Relaxed surfaces of Ba2YTcO6 (Fm-3m)

Miller indices refer to the conventional cell with roughly a = 8.3 Å. A slab's termination, or an adsorbate's site, needn't be the most stable one. Unless it was free, the lattice is the bulk crystal's, which may come from another functional.

A (100) slab (4 Ba, 12 O, 2 Tc and 2 Y atoms, net moment 4 μB), relaxed in RPBE with the first 10 atoms held:
20
Lattice="6.0061 0 0 0 6.0061 0 0 0 22.3039" pbc="T T F"
Y 0 0 10.157
O 1.596 1.596 10.157
O 4.41 1.596 10.157
Tc 3.003 3.003 10.157
O 1.596 4.41 10.157
O 4.41 4.41 10.157
O 3.003 3.003 12.147
Ba 3.003 0 12.28
Ba 0 3.003 12.28
O 0 0 12.414
O 0 0 7.973
Ba 3.003 0 8.249
Ba 0 3.003 8.249
O 3.003 3.003 8.206
Tc 0 0 14.272
O 1.382 1.382 14.35
O 4.624 1.382 14.35
O 1.382 4.624 14.35
O 4.624 4.624 14.35
Y 3.003 3.003 14.368

A (100) slab (4 Ba, 12 O, 2 Tc and 2 Y atoms, net moment 4 μB), relaxed in RPBE with the first 10 atoms held:
20
Lattice="6.0061 0 0 0 6.0061 0 0 0 22.3039" pbc="T T F"
O 0 0 6.723
Ba 3.003 0 6.999
Ba 0 3.003 6.999
O 3.003 3.003 6.956
Y 0 0 8.907
O 1.596 1.596 8.907
O 4.41 1.596 8.907
Tc 3.003 3.003 8.907
O 1.596 4.41 8.907
O 4.41 4.41 8.907
O 3.003 3.003 11.029
O 0 0 11.16
Ba 3.003 0 11.175
Ba 0 3.003 11.175
Tc 0 0 13.04
O 1.379 1.379 13.149
O 4.627 1.379 13.149
O 1.379 4.627 13.149
O 4.627 4.627 13.149
Y 3.003 3.003 13.188

A (100) slab (4 Ba, 12 O, 2 Tc and 2 Y atoms, net moment 4 μB), relaxed in RPBE with the first 10 atoms held:
20
Lattice="6.0061 0 0 0 6.0061 0 0 0 22.3039" pbc="T T F"
O 1.382 1.382 6.704
O 4.624 1.382 6.704
Y 3.003 3.003 6.686
O 1.382 4.624 6.704
O 4.624 4.624 6.704
Tc 0 0 6.782
O 0 0 8.64
Ba 3.003 0 8.773
Ba 0 3.003 8.773
O 3.003 3.003 8.907
O 1.586 1.586 10.935
O 4.42 1.586 10.935
O 1.586 4.42 10.935
O 4.42 4.42 10.935
Y 0 0 11.013
Tc 3.003 3.003 10.964
Ba 3.003 0 12.849
Ba 0 3.003 12.849
O 3.003 3.003 12.906
O 0 0 13.169

A (100) slab with H added as an adsorbate (4 Ba, 1 H, 12 O, 2 Tc and 2 Y atoms, net moment 5 μB), relaxed in RPBE with the first 10 atoms held:
21
Lattice="6.0061 0 0 0 6.0061 0 0 0 22.3039" pbc="T T F"
O 1.382 1.382 6.704
O 4.624 1.382 6.704
Y 3.003 3.003 6.686
O 1.382 4.624 6.704
O 4.624 4.624 6.704
Tc 0 0 6.782
O 0 0 8.64
Ba 3.003 0 8.773
Ba 0 3.003 8.773
O 3.003 3.003 8.907
Y 6.005 0 10.833
O 1.553 1.552 11.033
O 4.455 1.552 11.032
Tc 3.004 3.003 11.027
O 1.553 4.454 11.033
O 4.455 4.454 11.032
Ba 3.001 0 12.78
Ba 0 3.003 12.78
O 3.007 3.003 13.022
O 0.011 0 13.396
H 5.995 0 14.365

A (100) slab with H added as an adsorbate (4 Ba, 1 H, 12 O, 2 Tc and 2 Y atoms, net moment 5 μB), relaxed in RPBE with the first 10 atoms held:
21
Lattice="6.0061 0 0 0 6.0061 0 0 0 22.3039" pbc="T T F"
O 0 0 6.723
Ba 3.003 0 6.999
Ba 0 3.003 6.999
O 3.003 3.003 6.956
Y 0 0 8.907
O 1.596 1.596 8.907
O 4.41 1.596 8.907
Tc 3.003 3.003 8.907
O 1.596 4.41 8.907
O 4.41 4.41 8.907
Ba 0.028 2.998 11.045
Ba 3.015 0.011 11.098
O 2.929 2.94 11.07
O 0.146 0.176 11.214
O 4.678 4.539 13.023
Tc 5.952 5.952 13.088
O 4.548 1.357 13.211
Y 3.078 3.058 13.194
O 1.467 4.723 13.208
O 1.242 1.638 13.6
H 0.542 2.218 13.955
